Relaxed point defects in Zn2PtO4 (Imma)

Each is one defect in a periodic cell, named by the atoms that it adds and removes. Nearby atoms may have rearranged, and its site needn't be the most stable one. Unless it was free, the lattice is the bulk crystal's, which may come from another functional.

One interstitial Pt atom (O48Pt13Zn24, charge +3, atomic moments summing to 1 μB), loosely relaxed in r2SCAN:
85
Lattice="5.8821 0 -8.6709 5.8821 0 8.6709 2.941 -9.1943 4.3355" pbc="T T T"
Pt 5.877 -0.013 -8.627
Zn 7.351 -4.591 -6.504
Zn 5.893 -1.525 -5.584
O 7.479 -4.584 -4.372
Pt 8.818 -6.106 -4.291
O 4.258 -1.511 -4.345
O 7.484 -1.525 -4.3
Zn 5.902 -4.561 -3.082
O 8.812 -9.098 -2.295
O 8.809 -6.214 -2.295
O 8.858 -2.965 -2.314
O 8.724 -0.022 -2.32
Zn 7.352 -7.657 -2.159
Zn 4.411 -1.605 -2.169
O 5.85 -6.21 -2.084
Zn 7.411 -1.603 -2.13
O 5.903 -2.917 -2.024
Zn 8.835 -4.591 -1.249
O 7.122 -7.657 -0.118
O 10.468 -7.656 -0.09
Pt 5.836 -6.109 -0.087
O 4.518 -4.559 0.016
O 7.2 -4.608 -0.011
O 10.426 -4.594 0.036
Pt 5.882 -3.059 -0.002
O 7.248 -1.56 -0.017
O 1.335 -1.525 -0.039
O 4.563 -1.512 0.009
O 10.421 -1.535 -0.037
Pt 5.928 -0.013 0.085
Zn 2.927 -1.526 1.247
Zn 8.845 -1.559 1.254
Zn 9.928 -7.66 1.738
O 5.957 -9.161 1.947
O 5.963 -6.148 1.946
O 11.672 -6.092 2.015
O 5.861 -3.203 2.021
O 11.796 -3.151 2.022
Zn 4.352 -4.514 2.129
Pt 7.352 -7.656 2.167
Zn 7.353 -4.515 2.167
Zn 10.352 -4.516 2.204
O 3.037 -6.095 2.318
O 2.905 -3.153 2.311
O 8.843 -3.203 2.312
O 8.742 -9.164 2.387
O 8.747 -6.153 2.388
Zn 4.773 -7.65 2.592
Zn 5.861 -1.559 3.079
Zn 11.952 -7.653 3.21
Pt 8.774 -0.01 4.248
O 10.213 -7.657 4.336
O 4.276 -4.594 4.298
O 7.504 -4.609 4.344
O 10.189 -4.559 4.318
Pt 2.94 -3.057 4.334
Pt 8.823 -3.061 4.334
Pt 2.945 -0.016 4.289
O 4.238 -7.656 4.422
O 13.396 -7.657 4.429
Pt 8.871 -6.106 4.421
O 7.458 -1.561 4.351
O 4.284 -1.534 4.37
O 7.585 -7.657 4.453
Zn 5.868 -4.591 5.582
O 8.856 -9.104 6.418
O 8.854 -6.21 6.418
O 8.803 -2.916 6.357
Zn 4.411 -7.655 6.501
Zn 7.352 -7.657 6.492
Zn 10.293 -7.656 6.503
Zn 7.293 -1.602 6.464
Zn 4.411 -1.525 6.501
O 5.894 -9.098 6.628
O 11.733 -9.104 6.586
O 5.893 -6.215 6.628
O 5.848 -2.966 6.646
O 5.973 -0.026 6.652
Zn 8.804 -4.561 7.415
O 7.188 -7.657 8.575
Pt 5.887 -6.103 8.624
O 10.373 -7.656 8.672
O 7.227 -4.584 8.705
Pt 5.882 -3.061 8.669
Zn 8.63 -7.657 9.796

One interstitial Pt atom (O48Pt13Zn24, charge +1, atomic moments summing to 0.9 μB), loosely relaxed in r2SCAN:
85
Lattice="5.8821 0 -8.6709 5.8821 0 8.6709 2.941 -9.1943 4.3355" pbc="T T T"
Zn 5.88 -1.482 -5.584
O 7.476 -4.618 -4.378
O 4.238 -1.521 -4.362
Pt 8.819 -3.082 -4.333
O 7.452 -1.588 -4.318
Pt 8.743 -0.004 -4.334
Zn 5.877 -4.569 -3.127
Zn 7.19 -7.652 -2.39
O 8.717 -6.223 -2.353
O 2.869 -0.105 -2.397
O 8.777 -9.071 -2.329
O 8.804 -2.966 -2.306
O 8.734 -0.054 -2.283
O 5.671 -6.215 -2.157
Zn 7.292 -1.648 -2.163
Zn 4.365 -1.495 -2.187
Zn 10.161 -7.638 -2.044
O 5.785 -2.973 -2.046
O 5.885 -0.184 -1.901
Zn 8.805 -4.618 -1.258
O 7.09 -7.673 -0.363
Pt 5.806 -6.115 -0.175
O 7.128 -4.565 -0.103
Pt 11.651 -6.047 0.047
O 4.462 -4.602 0
O 10.362 -4.491 0.042
Pt 5.793 -3.07 -0.03
Pt 11.755 -3.021 0.001
O 7.137 -1.554 0.033
O 1.349 -1.512 -0.029
O 4.439 -1.548 0.027
O 10.425 -1.485 -0.028
Pt 5.779 -0.038 0.091
O 10.107 -7.395 0.188
Pt 8.245 -6.907 1.033
Zn 8.795 -1.539 1.206
Zn 2.887 -1.487 1.303
O 6.375 -6.269 1.824
O 5.828 -3.214 1.996
O 11.794 -3.112 2.028
O 11.81 -6.019 2.061
Zn 1.495 -4.554 2.143
Zn 4.352 -4.509 2.11
Zn 7.347 -4.474 2.165
Zn 10.17 -7.899 2.308
O 3.071 -6.026 2.277
Zn 10.382 -4.432 2.269
O 2.911 -3.138 2.317
O 8.796 -3.14 2.307
Zn 12.71 -7.669 2.531
O 9.113 -5.913 2.475
Zn 5.904 -7.746 3.089
Zn 5.814 -1.568 3.079
Pt 8.762 -0.022 4.236
Pt 2.976 -9.173 4.331
O 4.328 -7.645 4.336
O 13.44 -7.633 4.3
Pt 2.997 -6.104 4.323
O 4.318 -4.587 4.295
O 7.428 -4.572 4.344
Pt 8.779 -3.049 4.346
O 7.431 -1.537 4.328
O 7.412 -7.661 4.404
O 10.045 -7.683 4.351
Pt 8.758 -6.115 4.425
O 10.103 -4.579 4.396
O 4.348 -1.664 4.387
Zn 5.849 -4.577 5.64
O 8.644 -6.248 6.429
O 8.783 -2.936 6.356
O 8.674 -9.092 6.454
Zn 10.147 -7.703 6.456
Zn 4.388 -1.559 6.469
Zn 7.308 -1.512 6.481
O 11.666 -9.101 6.554
Zn 7.198 -7.644 6.561
O 5.771 -0.007 6.627
O 5.759 -9.047 6.658
O 5.712 -6.193 6.702
O 5.874 -2.926 6.662
Zn 8.746 -4.571 7.377
O 10.386 -7.668 8.531
O 7.193 -4.576 8.679
O 7.097 -7.596 8.796
Zn 8.977 -7.631 9.82

O in place of one Zn atom (O49Pt12Zn23, charge -2), loosely relaxed in r2SCAN:
84
Lattice="5.8821 0 -8.6709 5.8821 0 8.6709 2.941 -9.1943 4.3355" pbc="T T T"
Zn 5.866 -1.517 -5.591
O 7.443 -4.555 -4.36
O 4.255 -1.515 -4.358
Pt 8.776 -6.136 -4.329
O 7.494 -1.525 -4.344
Zn 5.875 -4.576 -3.092
O 3.03 -0.069 -2.366
O 8.772 -9.091 -2.306
O 8.779 -6.231 -2.313
O 8.866 -2.994 -2.309
O 8.817 -0.126 -2.327
Zn 7.331 -7.651 -2.157
Zn 10.279 -7.653 -2.183
O 5.837 -6.216 -2.106
Zn 4.342 -1.603 -2.149
Zn 7.441 -1.628 -2.14
O 5.872 -2.968 -2.011
O 5.917 -0.368 -1.859
Zn 8.817 -4.629 -1.256
O 7.091 -7.607 -0.09
O 10.528 -7.632 -0.126
Pt 5.813 -6.097 -0.074
O 7.186 -4.591 -0.048
O 10.432 -4.592 -0.023
O 4.478 -4.534 0.011
Pt 5.858 -3.061 0.018
Pt 11.752 -3.045 0.006
O 1.314 -1.501 0.027
O 10.38 -1.547 -0.025
O 7.24 -1.572 0.052
O 4.531 -1.531 0.067
Pt 5.906 -0.022 0.091
Zn 2.912 -1.528 1.299
Zn 8.852 -1.519 1.281
O 8.815 -8.412 1.621
O 5.894 -6.031 1.929
O 11.746 -6.012 2.001
O 5.852 -3.171 2.044
O 11.717 -3.165 2.033
Zn 10.236 -4.64 2.14
Zn 7.142 -7.547 2.236
Zn 4.414 -4.653 2.189
Zn 13.2 -4.582 2.17
Zn 7.326 -4.548 2.168
O 2.909 -6.005 2.318
O 2.935 -3.175 2.316
O 8.811 -3.135 2.321
O 8.725 -5.919 2.41
Zn 11.65 -7.662 2.99
Zn 5.866 -1.528 3.086
Pt 14.66 -9.164 4.348
O 7.539 -7.666 4.323
O 13.3 -7.652 4.316
O 4.262 -4.611 4.347
Pt 2.94 -3.067 4.33
Pt 8.801 -3.044 4.341
O 10.169 -7.653 4.358
O 4.184 -7.65 4.4
Pt 8.823 -6.102 4.381
O 7.473 -4.579 4.396
O 10.155 -4.552 4.351
O 4.3 -1.564 4.358
O 7.448 -1.539 4.357
Zn 5.866 -4.559 5.623
O 8.819 -6.234 6.43
O 8.773 -2.952 6.371
O 8.803 -9.055 6.452
Zn 7.329 -7.635 6.476
Zn 10.275 -7.641 6.497
Zn 4.44 -1.511 6.487
Zn 7.384 -1.426 6.539
O 5.899 -9.08 6.632
O 11.713 -9.067 6.598
O 5.901 -6.202 6.621
O 5.908 -2.917 6.655
O 5.88 -0.079 6.654
Zn 8.783 -4.584 7.417
Pt 11.731 -9.178 8.632
O 10.373 -7.651 8.641
Pt 5.909 -6.12 8.641
Pt 5.896 -9.175 8.651
O 7.248 -7.651 8.669
O 7.242 -4.532 8.703
Zn 8.863 -7.637 9.97

O in place of one Zn atom (O49Pt12Zn23, charge -4), loosely relaxed in r2SCAN:
84
Lattice="5.8821 0 -8.6709 5.8821 0 8.6709 2.941 -9.1943 4.3355" pbc="T T T"
Zn 5.912 -1.475 -5.642
Pt 8.818 -6.144 -4.338
O 7.455 -4.583 -4.318
Pt 8.819 -3.075 -4.327
O 7.493 -1.553 -4.309
Pt 8.806 -0.014 -4.328
O 4.699 -0.982 -4.228
Zn 5.84 -4.641 -3.077
O 8.814 -9.137 -2.413
O 8.674 -6.144 -2.353
O 8.848 -2.948 -2.301
Zn 4.444 -1.571 -2.317
O 2.984 -0.054 -2.302
O 8.806 -0.104 -2.268
Zn 7.367 -1.562 -2.156
Zn 10.29 -1.492 -2.156
Zn 7.53 -7.691 -2.095
O 5.826 -6.271 -2.068
O 5.898 -3.001 -2.027
O 5.93 -0.163 -1.965
Zn 8.887 -4.619 -1.281
Pt 5.952 -9.134 0.003
O 7.232 -7.567 -0.002
Pt 5.842 -6.119 -0.046
O 4.485 -4.593 -0.042
O 7.219 -4.62 0.005
Pt 5.877 -3.098 -0.002
Pt 11.743 -3.058 0.031
O 4.548 -1.572 -0.025
O 7.27 -1.613 0.045
O 1.341 -1.549 -0.021
O 10.397 -1.549 0.026
Pt 5.923 -0.071 0.023
O 10.418 -7.686 0.095
Pt 11.687 -6.11 0.082
O 10.359 -4.554 0.136
Zn 8.825 -7.759 1.263
Zn 2.933 -1.613 1.25
Zn 8.871 -1.55 1.365
O 5.839 -6.021 1.939
O 5.854 -3.174 2.03
O 11.754 -6.052 2.146
O 11.749 -3.183 2.055
Zn 4.402 -4.626 2.171
Zn 7.339 -4.611 2.239
Zn 13.207 -4.64 2.204
O 8.819 -6.108 2.317
O 2.927 -6.031 2.276
Zn 10.264 -4.622 2.29
O 2.916 -3.236 2.321
O 8.797 -3.206 2.343
O 3.055 -0.129 2.378
Zn 11.745 -7.697 3.125
Zn 5.89 -7.58 3.105
Zn 5.908 -1.535 3.095
O 4.199 -7.681 4.1
O 7.046 -5.215 4.139
O 7.499 -7.827 4.283
O 13.367 -7.674 4.313
Pt 8.729 -6.237 4.337
O 4.26 -4.587 4.324
O 7.536 -1.466 4.335
O 10.199 -7.71 4.392
O 10.049 -4.677 4.406
Pt 8.783 -3.075 4.386
O 4.299 -1.564 4.357
Zn 6 -4.378 5.45
O 5.548 -6.862 5.984
O 8.845 -9.111 6.386
Zn 7.209 -7.802 6.442
O 8.66 -6.306 6.379
O 8.805 -2.942 6.433
Zn 10.27 -7.673 6.506
Zn 7.394 -1.469 6.488
O 11.813 -9.06 6.646
O 5.872 -0.108 6.563
O 5.885 -2.89 6.667
O 5.641 -5.72 6.836
Zn 8.74 -4.628 7.357
O 10.361 -7.657 8.629
O 7.173 -7.634 8.653
O 7.196 -4.588 8.721
Zn 8.806 -7.652 9.911
Pt 8.821 -9.193 12.965

O in place of one Zn atom (O49Pt12Zn23, charge -1, atomic moments summing to 0.9 μB), loosely relaxed in r2SCAN:
84
Lattice="5.8821 0 -8.6709 5.8821 0 8.6709 2.941 -9.1943 4.3355" pbc="T T T"
Zn 5.873 -1.535 -5.588
O 7.451 -4.553 -4.351
O 4.259 -1.52 -4.353
Pt 8.787 -6.132 -4.324
O 7.49 -1.533 -4.329
Zn 5.873 -4.577 -3.104
O 3.108 -0.063 -2.356
O 8.777 -9.1 -2.299
O 8.794 -6.244 -2.306
O 8.898 -3.019 -2.313
O 8.808 -0.141 -2.309
Zn 7.341 -7.654 -2.154
Zn 10.279 -7.662 -2.182
Zn 4.343 -1.646 -2.163
O 5.856 -6.215 -2.097
Zn 7.492 -1.68 -2.124
O 5.882 -2.941 -2.023
O 5.955 -0.313 -1.926
Zn 8.824 -4.644 -1.243
O 10.514 -7.651 -0.086
Pt 5.813 -6.088 -0.069
O 7.1 -7.603 -0.049
O 7.181 -4.58 -0.039
O 10.424 -4.6 -0.01
O 4.491 -4.527 -0.004
Pt 11.748 -3.053 0.01
Pt 5.859 -3.047 0.009
O 7.232 -1.554 0.025
O 10.383 -1.551 -0.023
O 1.318 -1.513 0.024
O 4.529 -1.514 0.026
Pt 5.902 -0.009 0.049
Zn 2.907 -1.507 1.29
Zn 8.851 -1.515 1.274
O 8.797 -8.454 1.553
O 5.859 -6.001 1.939
O 11.723 -6.022 2.019
O 11.7 -3.177 2.034
O 5.837 -3.148 2.029
Zn 10.206 -4.648 2.129
Zn 4.381 -4.623 2.18
Zn 13.18 -4.581 2.182
Zn 7.299 -4.524 2.186
Zn 7.085 -7.496 2.266
O 2.897 -5.998 2.321
O 2.916 -3.156 2.311
O 8.794 -3.135 2.322
O 8.675 -5.948 2.403
Zn 11.709 -7.668 3.023
Zn 5.875 -1.512 3.083
O 7.537 -7.666 4.302
O 10.157 -7.653 4.333
O 13.324 -7.658 4.329
O 4.267 -4.61 4.336
O 10.14 -4.555 4.345
Pt 2.947 -3.068 4.327
Pt 8.794 -3.047 4.341
O 4.308 -1.559 4.349
Pt 14.671 -9.178 4.354
O 4.195 -7.655 4.395
Pt 8.815 -6.094 4.382
O 7.463 -4.578 4.398
O 7.457 -1.527 4.359
Zn 5.845 -4.561 5.629
O 8.797 -9.061 6.372
O 8.825 -6.236 6.424
O 8.772 -2.953 6.372
Zn 7.324 -7.617 6.488
Zn 10.284 -7.633 6.493
Zn 4.471 -1.514 6.481
O 5.902 -9.07 6.648
O 11.708 -9.066 6.613
O 5.888 -6.207 6.639
Zn 7.397 -1.429 6.554
O 5.919 -2.923 6.661
O 5.908 -0.077 6.656
Zn 8.772 -4.589 7.43
Pt 11.742 -9.176 8.64
O 10.384 -7.652 8.644
Pt 5.895 -9.191 8.664
O 7.237 -7.659 8.683
Pt 5.896 -6.126 8.66
O 7.226 -4.553 8.706
Zn 8.867 -7.628 9.973

O in place of one Pt atom (O49Pt11Zn24, charge -2), loosely relaxed in r2SCAN:
84
Lattice="5.8821 0 -8.6709 5.8821 0 8.6709 2.941 -9.1943 4.3355" pbc="T T T"
O 5.729 -0.088 -6.729
Zn 5.895 -1.666 -5.562
Pt 8.802 -0.007 -4.355
O 7.469 -4.554 -4.317
O 7.469 -1.553 -4.334
O 4.291 -1.525 -4.344
Zn 5.902 -4.612 -3.082
Zn 7.275 -7.642 -2.357
O 8.816 -6.28 -2.33
O 8.885 -2.922 -2.276
O 3.013 -0.052 -2.319
O 8.819 -0.112 -2.323
Zn 4.414 -1.522 -2.158
Zn 7.385 -1.54 -2.163
O 5.839 -6.215 -2.01
O 5.9 -2.954 -2.034
O 5.909 -0.114 -2.026
Zn 8.852 -4.623 -1.315
O 10.366 -7.705 -0.072
Pt 11.707 -6.16 -0.056
Pt 5.888 -9.173 0
O 7.234 -7.645 -0.044
Pt 5.894 -6.11 -0.012
O 4.551 -4.572 -0.011
O 7.245 -4.582 -0.023
O 10.376 -4.608 -0.001
Pt 5.898 -3.053 -0.008
O 1.62 -1.896 -0.039
O 4.567 -1.527 0.004
O 7.244 -1.523 0.005
O 10.525 -1.594 0.31
O 11.225 -0.342 0.495
Zn 8.815 -7.677 1.252
Zn 2.945 -1.596 1.282
Zn 8.679 -1.54 1.389
O 5.912 -5.991 2.007
O 11.734 -6.05 1.954
O 5.911 -3.14 2.02
Zn 10.293 -4.638 2.15
O 11.809 -3.265 2.071
Zn 4.445 -4.595 2.192
Zn 7.362 -4.601 2.167
O 2.96 -6.01 2.279
O 8.819 -6.044 2.311
O 8.835 -3.204 2.309
O 2.959 -3.218 2.353
Zn 11.82 -7.657 3.043
Zn 5.796 -7.617 3.079
Zn 5.891 -1.505 3.099
Pt 8.83 -9.183 4.334
O 7.489 -7.668 4.328
O 10.155 -7.654 4.336
O 4.355 -7.509 4.315
Pt 2.935 -6.117 4.311
Pt 8.818 -6.127 4.34
O 4.339 -4.568 4.341
O 7.484 -4.583 4.345
O 10.164 -4.602 4.342
Pt 8.825 -3.057 4.341
O 4.275 -1.532 4.298
O 7.513 -1.527 4.308
O 13.12 -7.288 4.37
Pt 2.961 -3.073 4.352
Zn 5.885 -4.585 5.637
Zn 4.405 -7.746 6.256
O 8.822 -2.908 6.335
O 8.803 -9.069 6.36
O 8.794 -6.204 6.367
O 5.898 -0.187 6.366
Zn 7.316 -7.659 6.484
Zn 10.253 -7.623 6.526
Zn 4.52 -1.482 6.451
O 5.832 -9.124 6.629
O 11.725 -9.065 6.644
O 5.845 -6.266 6.601
O 5.898 -2.976 6.706
Zn 7.366 -1.366 6.729
Zn 8.797 -4.528 7.387
O 7.181 -7.667 8.628
O 7.209 -4.682 8.627
O 10.443 -7.634 8.674
Pt 5.954 -3.108 8.712
Zn 8.813 -7.687 10.003
Zn 7.361 -4.671 10.845

O in place of one Pt atom (O49Pt11Zn24, charge -4), loosely relaxed in r2SCAN:
84
Lattice="5.8821 0 -8.6709 5.8821 0 8.6709 2.941 -9.1943 4.3355" pbc="T T T"
O 6.407 -0.6 -7.191
Zn 5.871 -1.671 -5.579
O 7.438 -4.563 -4.369
O 4.271 -1.551 -4.352
O 7.475 -1.534 -4.324
Zn 5.907 -4.616 -3.085
Zn 7.387 -7.725 -2.391
O 8.84 -6.185 -2.376
O 8.826 -2.922 -2.347
O 8.762 -0.077 -2.3
O 2.966 -0.04 -2.346
Zn 7.36 -1.539 -2.166
O 5.916 -6.254 -2.055
Zn 4.356 -1.516 -2.13
O 5.866 -2.958 -2.049
Zn 10.324 -1.398 -2.02
O 5.862 -0.12 -2.037
O 8.851 -8.872 -1.689
Zn 8.85 -4.561 -1.326
O 1.588 -1.987 -0.21
O 4.539 -4.571 -0.051
O 10.226 -1.84 -0.108
Pt 11.76 -9.181 0.011
O 7.214 -7.629 -0.009
O 10.426 -7.648 0.033
Pt 5.894 -6.104 -0.045
Pt 11.743 -6.138 -0.015
O 10.342 -4.656 -0.003
O 7.231 -4.566 -0.038
Pt 5.871 -3.036 -0.021
O 4.543 -1.505 -0.005
O 7.213 -1.513 -0.007
Zn 8.821 -7.687 1.233
Zn 8.913 -1.573 1.223
Zn 2.525 -1.436 1.34
O 5.874 -5.961 1.969
O 11.737 -6.039 1.999
O 11.711 -3.277 2.006
O 5.873 -3.124 2.008
Zn 7.331 -4.577 2.145
Zn 10.25 -4.637 2.125
Zn 4.383 -4.53 2.122
O 2.95 -5.985 2.242
O 8.785 -6.051 2.303
O 8.794 -3.203 2.293
O 2.9 -3.137 2.298
Zn 5.815 -7.596 3.043
Zn 11.849 -7.642 3.081
Zn 5.854 -1.492 3.094
Pt 8.817 -9.184 4.324
O 7.48 -7.654 4.324
O 10.164 -7.647 4.325
O 13.272 -7.479 4.335
O 4.429 -7.42 4.328
Pt 2.946 -6.107 4.282
Pt 8.817 -6.129 4.328
O 4.309 -4.551 4.272
O 7.468 -4.604 4.32
O 10.163 -4.606 4.334
Pt 8.813 -3.066 4.31
Pt 2.936 -3.047 4.316
O 4.26 -1.534 4.309
O 7.512 -1.535 4.277
Zn 5.834 -4.613 5.584
O 5.872 -0.204 6.192
Zn 4.458 -7.681 6.289
O 8.816 -2.918 6.299
O 8.858 -9.059 6.351
O 8.847 -6.198 6.357
Zn 10.338 -7.657 6.464
Zn 7.39 -7.628 6.518
O 11.79 -9.119 6.605
O 5.893 -6.24 6.636
O 5.86 -3.013 6.617
Zn 7.293 -1.405 6.603
O 5.966 -9.042 6.674
Zn 8.764 -4.51 7.386
Pt 11.777 -9.181 8.636
O 10.453 -7.634 8.622
Pt 5.862 -3.124 8.622
O 7.21 -7.644 8.671
O 7.248 -4.657 8.651
Zn 8.833 -7.66 9.987
Zn 7.337 -4.603 10.807

O in place of one Pt atom (O49Pt11Zn24, charge -6), loosely relaxed in r2SCAN:
84
Lattice="5.8821 0 -8.6709 5.8821 0 8.6709 2.941 -9.1943 4.3355" pbc="T T T"
Zn 5.854 -1.537 -5.623
O 7.504 -4.552 -4.343
O 4.257 -1.555 -4.285
O 7.491 -1.541 -4.325
Zn 5.994 -4.644 -3.024
Zn 7.406 -7.906 -2.489
O 8.883 -6.203 -2.416
O 8.741 -0.047 -2.364
O 8.872 -2.905 -2.297
O 2.953 -0.068 -2.345
O 5.892 -2.955 -2.076
Zn 7.348 -1.514 -2.142
O 5.991 -6.313 -2.047
Zn 4.382 -1.544 -2.032
O 5.863 -0.055 -2.035
O 8.843 -9.017 -1.916
Zn 8.882 -4.611 -1.311
O 10.128 -0.689 -0.193
O 4.154 -0.973 -0.111
Pt 11.741 -9.169 -0.025
O 7.228 -7.765 0.003
O 10.437 -7.617 -0.001
Pt 6.008 -6.199 -0.031
O 4.644 -4.665 -0.039
O 10.436 -4.649 0.04
Pt 5.891 -3.064 -0.026
O 1.408 -1.707 0.043
O 7.125 -1.465 -0.016
O 7.704 -5.163 0.102
Pt 11.781 -3.11 0.076
O 10.148 -2.061 0.332
Zn 8.806 -7.614 1.201
Zn 2.901 -1.535 1.24
Zn 8.523 -1.574 1.374
O 5.955 -6.03 1.992
O 11.809 -6.018 2.002
Zn 7.415 -4.604 2.02
O 5.938 -3.142 2.03
Zn 4.502 -4.577 2.124
O 11.808 -3.229 2.12
O 3.012 -5.972 2.22
Zn 1.526 -4.607 2.164
Zn 10.322 -4.62 2.197
O 2.995 -3.169 2.323
O 8.897 -6.05 2.387
O 8.825 -3.221 2.386
Zn 5.866 -7.657 3.085
Zn 11.838 -7.662 3.086
Zn 5.864 -1.506 3.088
Pt 8.758 -9.117 4.324
O 4.422 -7.478 4.31
O 13.265 -7.349 4.304
Pt 3.004 -6.089 4.278
O 4.384 -4.528 4.305
Pt 2.98 -3.04 4.345
O 7.477 -1.589 4.304
O 4.269 -1.506 4.303
Pt 8.795 -0.023 4.334
O 10.231 -7.643 4.372
O 7.489 -7.548 4.351
Pt 8.873 -6.104 4.383
O 7.488 -4.614 4.378
O 10.225 -4.586 4.408
Pt 8.817 -3.08 4.393
Zn 5.881 -4.569 5.658
O 5.938 -0.203 6.117
Zn 4.373 -7.8 6.276
O 8.807 -9.051 6.362
O 8.848 -6.209 6.412
O 8.778 -2.922 6.405
Zn 7.333 -7.638 6.491
Zn 10.326 -7.64 6.505
O 5.913 -9.085 6.642
O 5.876 -6.241 6.641
Zn 4.47 -1.346 6.578
O 11.71 -9.132 6.652
O 5.839 -2.959 6.736
Zn 7.324 -1.356 6.774
Zn 8.904 -4.556 7.443
O 7.225 -7.658 8.64
O 10.417 -7.637 8.616
Pt 5.906 -6.13 8.656
O 7.312 -4.622 8.658
Zn 8.863 -7.642 9.96

O in place of one Pt atom (O49Pt11Zn24, charge -1, atomic moments summing to 0.9 μB), loosely relaxed in r2SCAN:
84
Lattice="5.8821 0 -8.6709 5.8821 0 8.6709 2.941 -9.1943 4.3355" pbc="T T T"
O 5.729 -0.083 -6.735
Zn 5.9 -1.671 -5.552
Pt 8.804 -0.01 -4.353
O 7.493 -4.584 -4.307
O 7.482 -1.559 -4.332
O 4.291 -1.525 -4.345
Zn 5.887 -4.604 -3.083
Zn 7.281 -7.645 -2.305
O 8.819 -6.301 -2.333
O 8.888 -2.923 -2.271
O 3.002 -0.058 -2.326
O 8.831 -0.113 -2.321
Zn 4.419 -1.523 -2.164
Zn 7.38 -1.543 -2.165
O 5.84 -6.219 -2.022
O 5.898 -2.954 -2.036
O 5.911 -0.114 -2.029
Zn 8.852 -4.627 -1.31
O 10.37 -7.706 -0.068
Pt 11.71 -6.16 -0.054
Pt 5.886 -9.179 -0.006
O 7.226 -7.646 -0.04
Pt 5.89 -6.107 -0.018
O 4.548 -4.573 -0.015
O 7.242 -4.588 -0.03
O 10.378 -4.615 -0.005
Pt 5.898 -3.058 -0.01
O 1.604 -1.879 -0.037
O 4.57 -1.524 0.003
O 7.24 -1.52 0.002
O 10.536 -1.548 0.311
O 11.266 -0.328 0.502
Zn 8.809 -7.675 1.247
Zn 2.949 -1.604 1.275
Zn 8.679 -1.538 1.381
O 5.903 -5.986 2
O 11.74 -6.046 1.958
O 5.904 -3.142 2.019
Zn 10.286 -4.632 2.139
O 11.811 -3.262 2.065
Zn 4.435 -4.593 2.175
Zn 7.362 -4.596 2.165
O 2.953 -6.035 2.287
O 8.816 -6.042 2.31
O 8.833 -3.198 2.31
O 2.956 -3.223 2.36
Zn 11.788 -7.656 3.029
Zn 5.836 -7.622 3.049
Zn 5.887 -1.508 3.098
Pt 8.831 -9.18 4.33
O 7.483 -7.665 4.326
O 10.162 -7.649 4.331
O 4.364 -7.462 4.312
Pt 2.938 -6.149 4.313
Pt 8.817 -6.127 4.337
O 7.482 -4.582 4.347
O 10.159 -4.598 4.337
Pt 8.821 -3.048 4.338
O 4.275 -1.537 4.315
O 7.503 -1.525 4.316
O 13.163 -7.296 4.358
O 4.305 -4.6 4.351
Pt 2.963 -3.082 4.36
Zn 5.888 -4.578 5.637
Zn 4.418 -7.751 6.29
O 8.816 -2.906 6.334
O 8.801 -9.072 6.358
O 8.794 -6.202 6.364
O 5.896 -0.163 6.438
Zn 7.322 -7.66 6.486
Zn 10.243 -7.627 6.53
Zn 4.516 -1.478 6.475
O 5.833 -9.129 6.632
O 11.727 -9.059 6.641
O 5.85 -6.262 6.601
O 5.89 -2.965 6.705
Zn 7.369 -1.382 6.716
Zn 8.798 -4.53 7.39
O 7.181 -7.671 8.627
O 7.198 -4.67 8.623
O 10.441 -7.639 8.672
Pt 5.943 -3.099 8.713
Zn 8.803 -7.697 9.957
Zn 7.363 -4.666 10.83

O in place of one Pt atom (O49Pt11Zn24, charge -3, atomic moments summing to 0.9 μB), loosely relaxed in r2SCAN:
84
Lattice="5.8821 0 -8.6709 5.8821 0 8.6709 2.941 -9.1943 4.3355" pbc="T T T"
O 5.951 -0.63 -7.096
Zn 5.873 -1.826 -5.485
O 7.438 -4.568 -4.357
O 7.466 -1.554 -4.337
O 4.285 -1.541 -4.341
Zn 5.898 -4.585 -3.085
Zn 7.304 -7.607 -2.383
O 8.817 -6.182 -2.371
O 8.834 -2.912 -2.34
O 8.778 -0.075 -2.342
O 2.985 -0.037 -2.348
Zn 7.373 -1.52 -2.164
Zn 4.37 -1.505 -2.144
O 5.862 -6.215 -2.045
O 5.874 -2.934 -2.043
Zn 10.339 -1.399 -2.043
O 5.876 -0.106 -2.032
O 8.816 -8.825 -1.781
Zn 8.863 -4.556 -1.323
O 1.561 -1.89 -0.129
O 10.305 -1.763 -0.072
Pt 5.905 -9.171 -0.037
Pt 11.735 -9.191 -0.033
O 10.399 -7.658 -0.02
O 7.214 -7.614 -0.021
Pt 5.893 -6.093 -0.036
O 4.544 -4.559 -0.038
O 7.236 -4.559 -0.037
O 10.361 -4.648 -0.013
Pt 5.887 -3.032 -0.016
O 4.548 -1.507 0.001
O 7.223 -1.504 0
Zn 8.815 -7.675 1.231
Zn 2.828 -1.552 1.245
Zn 8.925 -1.551 1.243
O 11.741 -6.072 1.975
O 5.901 -5.971 1.978
O 11.76 -3.327 2.011
O 5.888 -3.126 2.01
Zn 10.272 -4.658 2.132
Zn 4.418 -4.567 2.144
Zn 7.351 -4.566 2.146
O 2.964 -6.012 2.245
O 8.796 -6.043 2.304
O 2.934 -3.188 2.306
O 8.829 -3.192 2.298
Zn 11.847 -7.657 3.079
Zn 5.82 -7.604 3.052
Zn 5.878 -1.495 3.109
Pt 8.824 -9.176 4.329
O 7.481 -7.652 4.327
O 10.161 -7.649 4.329
O 4.385 -7.484 4.31
O 13.277 -7.493 4.335
Pt 2.944 -6.107 4.281
Pt 8.817 -6.126 4.33
O 4.319 -4.556 4.285
O 7.48 -4.589 4.318
O 10.163 -4.602 4.338
Pt 2.941 -3.068 4.319
Pt 8.822 -3.056 4.317
O 4.246 -1.536 4.28
O 7.526 -1.526 4.275
Zn 5.853 -4.578 5.581
O 5.885 -0.21 6.185
Zn 4.467 -7.627 6.259
O 8.815 -2.909 6.313
O 8.828 -9.062 6.355
O 8.822 -6.199 6.355
Zn 7.353 -7.653 6.502
Zn 10.288 -7.643 6.493
O 5.859 -9.095 6.61
O 11.79 -9.08 6.606
O 5.893 -6.231 6.613
O 5.879 -2.991 6.642
Zn 7.313 -1.382 6.639
Zn 8.776 -4.517 7.386
O 7.191 -7.667 8.627
O 10.461 -7.632 8.631
Pt 5.856 -6.147 8.633
O 7.246 -4.667 8.647
Pt 5.883 -3.122 8.647
Zn 8.821 -7.671 9.974
Zn 7.363 -4.657 10.809
